Relaxed structures from a DFT study of interstitial H at the Σ3 (112)[1-10] symmetric tilt grain boundary in CsCl-type RhAl

They can include metastable forms and reference structures, such as a clean host or a free molecule. Learned potentials proposed many of the starting structures, and made any amorphous part.

A periodic cell (Al96HRh96), relaxed in r2SCAN with the first 24 atoms held:
193
Lattice="8.4246 5.159 0 -8.4246 5.159 0 0 0 29.5467" pbc="T T T"
Rh -2.107 2.631 0
Rh 2.106 2.631 0
Al -6.319 5.204 0
Al -2.106 5.204 0
Al 2.106 5.204 0
Al 6.318 5.204 0
Rh -2.106 7.79 0
Rh 2.106 7.79 0
Al 0 1.769 1.339
Al -4.212 6.928 1.339
Al 0 6.928 1.339
Al 4.212 6.928 1.339
Rh -4.213 4.329 1.374
Rh 0 4.329 1.374
Rh 4.213 4.329 1.374
Rh 0 9.488 1.374
Al 0 1.769 28.207
Rh -4.213 4.329 28.173
Rh 0 4.329 28.173
Rh 4.213 4.329 28.173
Al -4.212 6.928 28.207
Al 0 6.928 28.207
Al 4.212 6.928 28.207
Rh 0 9.488 28.173
Al -2.106 3.461 2.479
Al 2.107 3.461 2.479
Rh -6.317 6.054 2.508
Rh -2.105 6.054 2.508
Rh 2.107 6.054 2.508
Rh 6.319 6.054 2.508
Al -2.105 8.62 2.479
Al 2.107 8.62 2.479
Al 0.002 0.018 3.724
Al -4.21 5.177 3.725
Al 0.002 5.178 3.724
Al 4.214 5.177 3.725
Rh -4.211 2.592 3.773
Rh 0.001 2.592 3.772
Rh 4.214 2.592 3.773
Rh 0.001 7.751 3.773
Al -2.104 1.728 4.941
Al 2.109 1.728 4.941
Al -2.104 6.887 4.941
Al 2.109 6.887 4.941
Rh -6.316 4.312 4.951
Rh -2.104 4.312 4.951
Rh 2.109 4.312 4.951
Rh 6.321 4.312 4.951
Rh 0.004 0.862 6.171
Al -4.209 3.449 6.17
Al 0.004 3.449 6.168
Al 4.216 3.449 6.17
Rh -4.209 6.021 6.172
Rh 0.004 6.021 6.171
Rh 4.216 6.021 6.172
Al 0.004 8.608 6.17
Rh -2.101 2.583 7.381
Rh 2.111 2.583 7.381
Al -6.314 5.162 7.381
Al -2.102 5.162 7.38
Al 2.112 5.162 7.38
Al 6.323 5.162 7.381
Rh -2.101 7.741 7.381
Rh 2.111 7.741 7.381
Al 0.006 1.714 8.588
Rh -4.207 4.303 8.591
Rh 0.006 4.301 8.586
Rh 4.219 4.303 8.591
Al -4.207 6.876 8.593
Al 0.006 6.876 8.593
Al 4.219 6.876 8.593
Rh 0.006 9.461 8.591
Al -2.1 3.438 9.821
Al 2.114 3.438 9.821
Rh -6.312 6.012 9.812
Rh -2.101 6.012 9.811
Rh 2.115 6.012 9.811
Rh 6.325 6.012 9.812
Al -2.099 8.597 9.822
Al 2.113 8.597 9.822
Rh -4.202 2.575 10.991
Rh 0.008 2.57 10.984
Al -4.205 5.147 11.04
Al 0.007 5.141 11.018
Al 4.22 5.147 11.04
Rh -4.207 7.734 10.991
Rh 0.008 7.737 10.991
Al 0.007 10.304 11.038
Al -2.094 1.705 12.286
Al 2.112 1.705 12.285
Rh -6.31 4.27 12.256
Rh -2.097 4.271 12.259
Rh 2.114 4.271 12.259
Rh 6.327 4.27 12.256
Al -2.112 6.869 12.281
Al 2.13 6.869 12.282
Rh 0.01 6.013 13.337
Rh 0.01 0.823 13.393
Al -4.204 3.395 13.429
Al 0.009 3.355 13.406
Al 4.221 3.395 13.429
Rh -4.213 5.999 13.39
Rh 4.234 5.998 13.39
Al 0.009 8.556 13.431
Rh -2.086 2.549 14.773
Rh 2.109 2.548 14.773
Al -6.308 5.126 14.773
Al -2.172 5.125 14.773
H 0.005 5.117 14.773
Al 2.193 5.125 14.773
Al 6.331 5.126 14.773
Rh -2.111 7.706 14.774
Rh 2.134 7.706 14.773
Al -4.204 3.396 16.117
Al 0.009 3.355 16.14
Al 4.221 3.396 16.117
Al 0.009 8.556 16.115
Rh 0.009 0.824 16.154
Rh -4.214 6 16.157
Rh 0.009 6.014 16.21
Rh 4.233 5.999 16.157
Al -2.094 1.705 17.261
Al 2.111 1.705 17.261
Rh -6.31 4.271 17.29
Rh -2.097 4.271 17.288
Rh 2.113 4.271 17.288
Rh 6.327 4.27 17.291
Al -2.112 6.869 17.265
Al 2.13 6.869 17.265
Al -4.206 5.147 18.507
Al 0.007 5.142 18.529
Al 4.22 5.147 18.507
Al 0.007 10.304 18.509
Rh -4.202 2.575 18.556
Rh 0.008 2.57 18.563
Rh -4.207 7.735 18.556
Rh 0.008 7.737 18.556
Al -2.1 3.439 19.726
Al 2.114 3.439 19.725
Rh -6.312 6.013 19.735
Rh -2.101 6.013 19.736
Rh 2.114 6.013 19.736
Rh 6.325 6.013 19.735
Al -2.099 8.597 19.725
Al 2.113 8.597 19.724
Al 0.006 1.714 20.959
Rh -4.207 4.303 20.956
Rh 0.006 4.302 20.96
Rh 4.218 4.303 20.956
Al -4.207 6.876 20.954
Al 0.006 6.877 20.954
Al 4.219 6.876 20.954
Rh 0.005 9.461 20.956
Rh -2.102 2.583 22.166
Rh 2.111 2.583 22.166
Al -6.314 5.162 22.166
Al -2.102 5.162 22.166
Al 2.111 5.162 22.166
Al 6.323 5.162 22.166
Rh -2.102 7.742 22.165
Rh 2.111 7.741 22.165
Rh 0.004 0.862 23.376
Al -4.209 3.449 23.376
Al 0.004 3.449 23.379
Al 4.216 3.449 23.376
Rh -4.209 6.021 23.375
Rh 0.004 6.021 23.375
Rh 4.216 6.021 23.375
Al 0.004 8.608 23.376
Al -2.104 1.728 24.605
Al 2.109 1.728 24.605
Rh -6.316 4.312 24.596
Rh -2.104 4.312 24.596
Rh 2.109 4.312 24.596
Rh 6.321 4.312 24.596
Al -2.104 6.887 24.605
Al 2.109 6.887 24.605
Al 0.002 0.018 25.822
Rh -4.211 2.592 25.773
Rh 0.001 2.592 25.774
Rh 4.214 2.592 25.773
Al -4.211 5.177 25.822
Al 0.002 5.178 25.822
Al 4.214 5.177 25.822
Rh 0.001 7.751 25.774
Rh -6.317 6.054 27.038
Rh -2.105 6.055 27.038
Rh 2.107 6.055 27.038
Rh 6.319 6.054 27.038
Al -2.105 3.461 27.068
Al 2.107 3.461 27.068
Al -2.105 8.62 27.068
Al 2.107 8.62 27.067

A periodic cell (Al96HRh96), relaxed in r2SCAN with the first 24 atoms held:
193
Lattice="8.4246 5.159 0 -8.4246 5.159 0 0 0 29.5467" pbc="T T T"
Rh -2.107 2.631 0
Rh 2.106 2.631 0
Al -6.319 5.204 0
Al -2.106 5.204 0
Al 2.106 5.204 0
Al 6.318 5.204 0
Rh -2.106 7.79 0
Rh 2.106 7.79 0
Al 0 1.769 1.339
Al -4.212 6.928 1.339
Al 0 6.928 1.339
Al 4.212 6.928 1.339
Rh -4.213 4.329 1.374
Rh 0 4.329 1.374
Rh 4.213 4.329 1.374
Rh 0 9.488 1.374
Al 0 1.769 28.207
Rh -4.213 4.329 28.173
Rh 0 4.329 28.173
Rh 4.213 4.329 28.173
Al -4.212 6.928 28.207
Al 0 6.928 28.207
Al 4.212 6.928 28.207
Rh 0 9.488 28.173
Al -2.105 3.461 2.479
Al 2.107 3.461 2.478
Rh -6.318 6.055 2.508
Rh -2.105 6.055 2.508
Rh 2.107 6.055 2.508
Rh 6.319 6.055 2.508
Al -2.105 8.62 2.479
Al 2.107 8.62 2.479
Al 0.002 0.019 3.724
Al -4.21 5.178 3.724
Al 0.002 5.178 3.724
Al 4.214 5.178 3.724
Rh -4.211 2.593 3.772
Rh 0.002 2.592 3.772
Rh 4.214 2.592 3.772
Rh 0.002 7.751 3.772
Al -2.103 1.729 4.94
Al 2.109 1.729 4.94
Rh 2.109 4.313 4.95
Rh 6.321 4.313 4.95
Al -2.104 6.888 4.94
Al 2.109 6.888 4.94
Rh -6.316 4.313 4.95
Rh -2.103 4.313 4.95
Rh 0.004 0.864 6.171
Al 4.216 3.449 6.167
Al -4.209 3.45 6.169
Al 0.004 3.45 6.169
Rh -4.208 6.022 6.171
Rh 0.004 6.023 6.171
Rh 4.216 6.022 6.17
Al 0.004 8.609 6.169
Rh -2.101 2.585 7.38
Rh 2.111 2.584 7.38
Al -6.313 5.163 7.38
Al -2.101 5.164 7.38
Al 2.111 5.163 7.377
Al 6.324 5.164 7.378
Rh -2.101 7.743 7.38
Rh 2.111 7.743 7.38
Al 0.007 1.718 8.591
Rh -4.206 4.304 8.591
Rh 0.006 4.304 8.59
Rh 4.218 4.303 8.585
Al -4.206 6.876 8.591
Al 0.005 6.877 8.59
Al 4.219 6.878 8.589
Rh 0.007 9.464 8.59
Al -2.098 3.44 9.82
Al 2.114 3.438 9.819
Rh -6.312 6.014 9.813
Rh -2.1 6.014 9.811
Rh 2.113 6.013 9.806
Rh 6.327 6.014 9.808
Al -2.099 8.598 9.819
Al 2.113 8.599 9.82
Rh -4.203 2.579 10.987
Rh 0.01 2.577 10.989
Al 4.219 5.14 11.014
Al -4.205 5.152 11.038
Al 0.01 5.15 11.037
Rh -4.205 7.734 10.99
Rh 0.007 7.736 10.987
Al 0.009 10.308 11.04
Al -2.08 1.713 12.277
Al 2.115 1.705 12.287
Rh -6.307 4.268 12.259
Rh -2.093 4.278 12.253
Rh 2.116 4.271 12.259
Rh 6.33 4.271 12.25
Al -2.099 6.87 12.285
Al 2.106 6.866 12.263
Rh 4.252 5.996 13.345
Rh 0.012 0.837 13.395
Al -4.193 3.423 13.414
Al -0.001 3.39 13.425
Al 4.221 3.397 13.429
Rh -4.202 6.001 13.394
Rh 0.01 6.001 13.388
Al -0.004 8.561 13.426
Rh 2.115 2.533 14.773
Rh -2.107 2.554 14.773
Al 2.001 5.049 14.773
Al -6.306 5.13 14.773
Al -2.092 5.131 14.773
Al 6.333 5.127 14.773
H 3.337 6.437 14.773
Rh -2.105 7.704 14.773
Rh 2.072 7.723 14.774
Al -4.193 3.424 16.133
Al -0.001 3.391 16.121
Al 4.221 3.398 16.118
Al -0.004 8.562 16.12
Rh 0.011 0.838 16.152
Rh -4.202 6.002 16.152
Rh 0.01 6.002 16.158
Rh 4.251 5.997 16.201
Al -2.08 1.713 17.27
Al 2.115 1.705 17.26
Rh -6.308 4.268 17.288
Rh -2.094 4.278 17.294
Rh 2.115 4.271 17.287
Rh 6.329 4.272 17.296
Al -2.1 6.87 17.262
Al 2.105 6.866 17.283
Al 4.219 5.141 18.532
Al -4.206 5.152 18.508
Al 0.009 5.151 18.51
Al 0.009 10.308 18.507
Rh -4.204 2.579 18.559
Rh 0.01 2.577 18.558
Rh -4.206 7.734 18.557
Rh 0.007 7.737 18.559
Al -2.098 3.441 19.727
Al 2.113 3.439 19.727
Rh -6.312 6.014 19.734
Rh -2.1 6.015 19.735
Rh 2.113 6.014 19.741
Rh 6.327 6.015 19.738
Al -2.099 8.598 19.728
Al 2.113 8.6 19.727
Al 0.007 1.718 20.956
Rh -4.207 4.305 20.956
Rh 0.006 4.305 20.957
Rh 4.218 4.303 20.962
Al -4.206 6.877 20.955
Al 0.005 6.878 20.956
Al 4.219 6.878 20.957
Rh 0.006 9.464 20.957
Rh -2.101 2.585 22.167
Rh 2.111 2.584 22.166
Al -6.313 5.164 22.166
Al -2.101 5.164 22.166
Al 2.111 5.163 22.169
Al 6.324 5.164 22.168
Rh -2.102 7.743 22.167
Rh 2.111 7.743 22.167
Rh 0.004 0.864 23.376
Al 4.216 3.449 23.38
Al -4.209 3.45 23.377
Al 0.004 3.45 23.377
Rh -4.208 6.022 23.375
Rh 0.004 6.023 23.376
Rh 4.216 6.023 23.376
Al 0.004 8.609 23.377
Al -2.103 1.729 24.606
Al 2.109 1.729 24.606
Rh -6.316 4.313 24.596
Rh -2.103 4.313 24.596
Rh 2.109 4.313 24.597
Rh 6.321 4.313 24.597
Al -2.104 6.888 24.606
Al 2.109 6.888 24.606
Al 0.002 0.019 25.823
Rh -4.211 2.593 25.774
Rh 0.002 2.593 25.774
Rh 4.214 2.593 25.774
Al -4.21 5.178 25.823
Al 0.002 5.178 25.823
Al 4.214 5.178 25.823
Rh 0.002 7.752 25.774
Rh -6.317 6.055 27.038
Rh -2.105 6.055 27.038
Rh 2.107 6.055 27.039
Rh 6.319 6.055 27.038
Al -2.105 3.461 27.068
Al 2.107 3.461 27.068
Al -2.105 8.62 27.068
Al 2.107 8.62 27.068

A periodic cell (Al96HRh96), relaxed in r2SCAN with the first 24 atoms held:
193
Lattice="8.4246 5.159 0 -8.4246 5.159 0 0 0 29.5467" pbc="T T T"
Rh -2.107 2.631 0
Rh 2.106 2.631 0
Al -6.319 5.204 0
Al -2.106 5.204 0
Al 2.106 5.204 0
Al 6.318 5.204 0
Rh -2.106 7.79 0
Rh 2.106 7.79 0
Al 0 1.769 1.339
Al -4.212 6.928 1.339
Al 0 6.928 1.339
Al 4.212 6.928 1.339
Rh -4.213 4.329 1.374
Rh 0 4.329 1.374
Rh 4.213 4.329 1.374
Rh 0 9.488 1.374
Al 0 1.769 28.207
Rh -4.213 4.329 28.173
Rh 0 4.329 28.173
Rh 4.213 4.329 28.173
Al -4.212 6.928 28.207
Al 0 6.928 28.207
Al 4.212 6.928 28.207
Rh 0 9.488 28.173
Al -2.106 3.46 2.479
Al 2.107 3.46 2.479
Rh -6.318 6.054 2.508
Rh -2.106 6.054 2.508
Rh 2.106 6.054 2.508
Rh 6.319 6.054 2.508
Al -2.106 8.619 2.479
Al 2.106 8.619 2.478
Al 0 0.017 3.724
Al -4.212 5.176 3.724
Al 0.001 5.176 3.724
Al 4.213 5.176 3.724
Rh -4.212 2.591 3.772
Rh 0 2.591 3.772
Rh 4.213 2.591 3.772
Rh 0 7.75 3.773
Al -2.106 1.726 4.94
Al 2.107 1.726 4.939
Rh -6.318 4.311 4.949
Al -2.105 6.885 4.941
Al 2.107 6.885 4.94
Rh -2.106 4.31 4.951
Rh 2.107 4.31 4.951
Rh 6.319 4.31 4.95
Rh 0.001 0.86 6.171
Al -4.212 3.447 6.169
Al 0.001 3.447 6.168
Al 4.214 3.447 6.169
Rh -4.211 6.019 6.171
Rh 0.001 6.019 6.172
Rh 4.214 6.019 6.172
Al 0.001 8.606 6.169
Rh -2.105 2.58 7.38
Rh 2.108 2.579 7.378
Al -6.317 5.158 7.377
Al -2.105 5.16 7.38
Al 2.108 5.16 7.38
Al 6.321 5.159 7.38
Rh -2.104 7.739 7.381
Rh 2.108 7.74 7.378
Al 0.002 1.713 8.588
Rh -4.211 4.299 8.59
Rh 0.001 4.299 8.59
Rh 4.216 4.299 8.59
Al -4.21 6.873 8.591
Al 0.003 6.873 8.592
Al 4.214 6.873 8.592
Rh 0.002 9.458 8.591
Al -2.106 3.434 9.818
Al 2.11 3.43 9.806
Rh -6.317 6.007 9.807
Rh -2.107 6.011 9.811
Rh 2.11 6.01 9.808
Rh 6.324 6.01 9.811
Al -2.101 8.593 9.822
Al 2.109 8.59 9.82
Rh 0.005 2.572 10.99
Al -4.217 5.146 11.036
Al -0.008 5.148 11.032
Al 4.226 5.147 11.036
Rh -4.21 7.731 10.993
Rh 0.006 7.729 10.992
Rh 4.214 7.729 10.992
Al 0.007 10.302 11.04
Rh -2.126 4.271 12.247
Rh 2.108 4.275 12.226
Al -2.11 1.692 12.283
Al 2.115 1.676 12.271
Rh -6.314 4.261 12.258
Rh 6.334 4.265 12.257
Al -2.095 6.859 12.289
Al 2.113 6.864 12.291
Rh 0.014 0.834 13.395
Al -4.21 3.389 13.434
Al -0.108 3.365 13.4
Al 4.261 3.387 13.427
Rh -4.206 5.997 13.396
Rh 0.009 5.979 13.389
Rh 4.216 5.981 13.396
Al 0.008 8.543 13.433
H 1.717 3.729 13.807
Rh -2.104 2.539 14.778
Rh 2.158 2.496 14.834
Al -6.307 5.111 14.774
Al -2.093 5.127 14.778
Al 6.331 5.124 14.778
Rh -2.085 7.698 14.777
Rh 2.118 7.721 14.776
Al 2.157 5.222 14.869
Al -4.2 3.408 16.122
Al 0.005 3.4 16.124
Al 4.24 3.405 16.125
Al 0.011 8.562 16.119
Rh 0.012 0.842 16.156
Rh -4.198 5.996 16.156
Rh 0.017 5.996 16.155
Rh 4.237 6.009 16.167
Al -2.086 1.711 17.268
Al 2.119 1.7 17.288
Rh -6.308 4.273 17.294
Rh -2.094 4.274 17.292
Rh 2.12 4.27 17.292
Rh 6.334 4.273 17.293
Al -2.094 6.867 17.262
Al 2.119 6.874 17.274
Al -8.413 5.152 18.509
Al -4.201 5.151 18.509
Al 0.012 5.152 18.509
Al 4.225 5.151 18.512
Rh -4.199 2.58 18.559
Rh 0.012 2.579 18.56
Rh -4.199 7.737 18.559
Rh 0.011 7.737 18.556
Al -2.096 3.442 19.728
Al 2.118 3.441 19.731
Rh -6.308 6.014 19.741
Rh -2.096 6.016 19.735
Rh 2.117 6.014 19.737
Rh 6.33 6.016 19.737
Al -2.095 8.6 19.727
Al 2.117 8.599 19.727
Al 0.009 1.72 20.957
Rh -4.203 4.306 20.957
Rh 0.009 4.306 20.957
Rh 4.222 4.306 20.958
Al -4.202 6.878 20.956
Al 0.009 6.879 20.955
Al 4.222 6.879 20.956
Rh 0.009 9.465 20.957
Rh -2.099 2.586 22.167
Rh 2.114 2.585 22.168
Al -6.311 5.164 22.169
Al -2.099 5.165 22.166
Al 2.114 5.165 22.168
Al 6.326 5.165 22.167
Rh -2.098 7.744 22.166
Rh 2.114 7.744 22.166
Rh 0.006 0.865 23.376
Al -4.206 3.451 23.377
Al 0.006 3.451 23.377
Al 4.219 3.451 23.378
Rh -4.206 6.024 23.376
Rh 0.006 6.024 23.376
Rh 4.219 6.024 23.376
Al 0.006 8.61 23.377
Al -2.102 1.73 24.606
Al 2.111 1.729 24.607
Rh -6.314 4.313 24.596
Rh -2.102 4.314 24.596
Rh 2.111 4.314 24.596
Rh 6.323 4.314 24.596
Al -2.102 6.888 24.606
Al 2.111 6.888 24.606
Al 0.003 0.02 25.823
Rh -4.21 2.593 25.774
Rh 0.003 2.593 25.774
Rh 4.215 2.593 25.774
Al -4.209 5.178 25.823
Al 0.003 5.179 25.823
Al 4.215 5.179 25.823
Rh 0.003 7.752 25.774
Rh -6.317 6.055 27.038
Rh -2.105 6.055 27.038
Rh 2.108 6.055 27.038
Rh 6.32 6.055 27.038
Al -2.105 3.462 27.068
Al 2.107 3.462 27.068
Al -2.105 8.621 27.068
Al 2.107 8.62 27.068

A periodic cell (Al96HRh96), relaxed in r2SCAN with the first 24 atoms held:
193
Lattice="8.4246 5.159 0 -8.4246 5.159 0 0 0 29.5467" pbc="T T T"
Rh -2.107 2.631 0
Rh 2.106 2.631 0
Al -6.319 5.204 0
Al -2.106 5.204 0
Al 2.106 5.204 0
Al 6.318 5.204 0
Rh -2.106 7.79 0
Rh 2.106 7.79 0
Al 0 1.769 1.339
Al -4.212 6.928 1.339
Al 0 6.928 1.339
Al 4.212 6.928 1.339
Rh -4.213 4.329 1.374
Rh 0 4.329 1.374
Rh 4.213 4.329 1.374
Rh 0 9.488 1.374
Al 0 1.769 28.207
Rh -4.213 4.329 28.173
Rh 0 4.329 28.173
Rh 4.213 4.329 28.173
Al -4.212 6.928 28.207
Al 0 6.928 28.207
Al 4.212 6.928 28.207
Rh 0 9.488 28.173
Al -2.106 3.461 2.479
Al 2.106 3.461 2.479
Rh -6.319 6.054 2.508
Rh -2.107 6.054 2.508
Rh 2.106 6.054 2.508
Rh 6.318 6.054 2.508
Al -2.106 8.62 2.479
Al 2.106 8.62 2.479
Al -0.001 0.019 3.724
Al -4.213 5.178 3.724
Al 0 5.177 3.724
Al 4.212 5.178 3.724
Rh -4.213 2.592 3.772
Rh -0.001 2.592 3.773
Rh 4.211 2.592 3.773
Rh -0.001 7.751 3.772
Al -2.107 1.728 4.941
Al 2.105 1.728 4.941
Al -2.107 6.887 4.941
Al 2.105 6.887 4.94
Rh -6.319 4.312 4.95
Rh -2.107 4.312 4.951
Rh 2.105 4.312 4.951
Rh 6.317 4.312 4.95
Rh -0.001 0.863 6.171
Al -4.213 3.449 6.17
Al -0.001 3.449 6.17
Al 4.211 3.449 6.17
Rh -4.213 6.022 6.171
Rh -0.001 6.021 6.171
Rh 4.211 6.022 6.171
Al -0.002 8.608 6.169
Rh -2.107 2.583 7.38
Rh 2.105 2.583 7.381
Al -6.319 5.162 7.38
Al -2.107 5.162 7.381
Al 2.105 5.162 7.381
Al 6.316 5.162 7.379
Rh -2.107 7.742 7.381
Rh 2.105 7.741 7.379
Al -0.001 1.717 8.591
Rh -4.214 4.303 8.59
Rh -0.001 4.303 8.59
Rh 4.211 4.303 8.59
Al -4.213 6.875 8.593
Al -0.002 6.874 8.592
Al 4.211 6.875 8.591
Rh -0.002 9.461 8.588
Al -2.108 3.439 9.821
Al 2.106 3.438 9.821
Rh -6.32 6.012 9.809
Rh -2.107 6.011 9.812
Rh 2.105 6.011 9.812
Rh 6.316 6.012 9.809
Al -2.107 8.596 9.821
Al 2.104 8.594 9.813
Rh -0.001 2.576 10.987
Al -4.212 5.149 11.039
Al 0 5.147 11.04
Al 4.211 5.148 11.04
Rh -4.212 7.734 10.99
Rh -0.001 7.731 10.988
Rh 4.209 7.734 10.989
Al -0.005 10.305 11.029
Rh -6.325 4.264 12.242
Al -2.118 1.709 12.275
Al 2.107 1.709 12.277
Rh -2.107 4.269 12.257
Rh 2.109 4.27 12.258
Rh 6.314 4.268 12.254
Al -2.107 6.862 12.287
Al 2.107 6.86 12.288
Rh -0.019 0.846 13.37
Al -4.215 3.398 13.425
Al 0.006 3.4 13.425
Al 4.216 3.391 13.43
Rh -4.215 5.99 13.391
Rh 0.001 5.992 13.393
Rh 4.215 5.995 13.394
Al -0.006 8.547 13.42
Al -6.414 5.147 14.65
Rh -2.085 2.534 14.764
Rh 2.112 2.54 14.774
Al -2.096 5.121 14.767
Al 2.112 5.121 14.768
Al 6.334 5.117 14.767
Rh -2.089 7.7 14.773
Rh 2.116 7.692 14.769
Al -4.126 3.278 16.113
Al 0.011 3.393 16.111
Al 4.223 3.407 16.113
H -5.236 4.783 16.08
Rh 0.013 5.989 16.149
Al 0.001 8.546 16.103
Rh 0.018 0.832 16.15
Rh -4.16 6.049 16.167
Rh 4.229 5.96 16.152
Al -2.082 1.693 17.263
Al 2.107 1.725 17.266
Rh -6.318 4.242 17.285
Rh -2.094 4.268 17.288
Rh 2.115 4.269 17.29
Rh 6.336 4.268 17.29
Al 2.121 6.845 17.252
Al -2.065 6.87 17.275
Al 0.015 5.149 18.506
Al 4.226 5.143 18.513
Al -4.184 5.152 18.527
Al 0.008 10.311 18.508
Rh -4.2 2.573 18.554
Rh 0.011 2.575 18.554
Rh -4.197 7.736 18.558
Rh 0.024 7.738 18.555
Al -2.093 3.438 19.725
Al 2.119 3.438 19.726
Rh -6.304 6.011 19.727
Rh -2.087 6.015 19.738
Rh 2.12 6.013 19.734
Rh 6.33 6.014 19.735
Al -2.09 8.598 19.726
Al 2.123 8.595 19.736
Al 0.012 1.717 20.953
Rh -4.199 4.303 20.958
Rh 0.012 4.303 20.954
Rh 4.224 4.303 20.956
Al -4.2 6.877 20.955
Al 0.014 6.877 20.955
Al 4.224 6.875 20.957
Rh 0.012 9.463 20.955
Rh -2.096 2.583 22.165
Rh 2.116 2.582 22.164
Al -6.308 5.163 22.166
Al -2.094 5.163 22.168
Al 2.116 5.162 22.166
Al 6.329 5.162 22.167
Rh -2.095 7.742 22.165
Rh 2.117 7.742 22.168
Rh 0.008 0.863 23.374
Al -4.203 3.449 23.379
Al 0.008 3.449 23.376
Al 4.221 3.449 23.377
Rh -4.204 6.022 23.375
Rh 0.009 6.022 23.375
Rh 4.22 6.021 23.375
Al 0.008 8.609 23.377
Al -2.1 1.728 24.605
Al 2.112 1.728 24.605
Rh -6.312 4.312 24.596
Rh -2.1 4.312 24.596
Rh 2.112 4.312 24.596
Rh 6.325 4.312 24.596
Al -2.1 6.887 24.605
Al 2.112 6.887 24.607
Al 0.004 0.019 25.822
Rh -4.208 2.592 25.774
Rh 0.004 2.592 25.773
Rh 4.216 2.592 25.773
Al -4.208 5.178 25.822
Al 0.004 5.178 25.822
Al 4.217 5.177 25.822
Rh 0.004 7.751 25.774
Rh -6.316 6.055 27.038
Rh -2.104 6.054 27.038
Rh 2.108 6.054 27.038
Rh 6.321 6.055 27.038
Al -2.104 3.461 27.068
Al 2.108 3.461 27.068
Al -2.104 8.62 27.068
Al 2.108 8.62 27.068
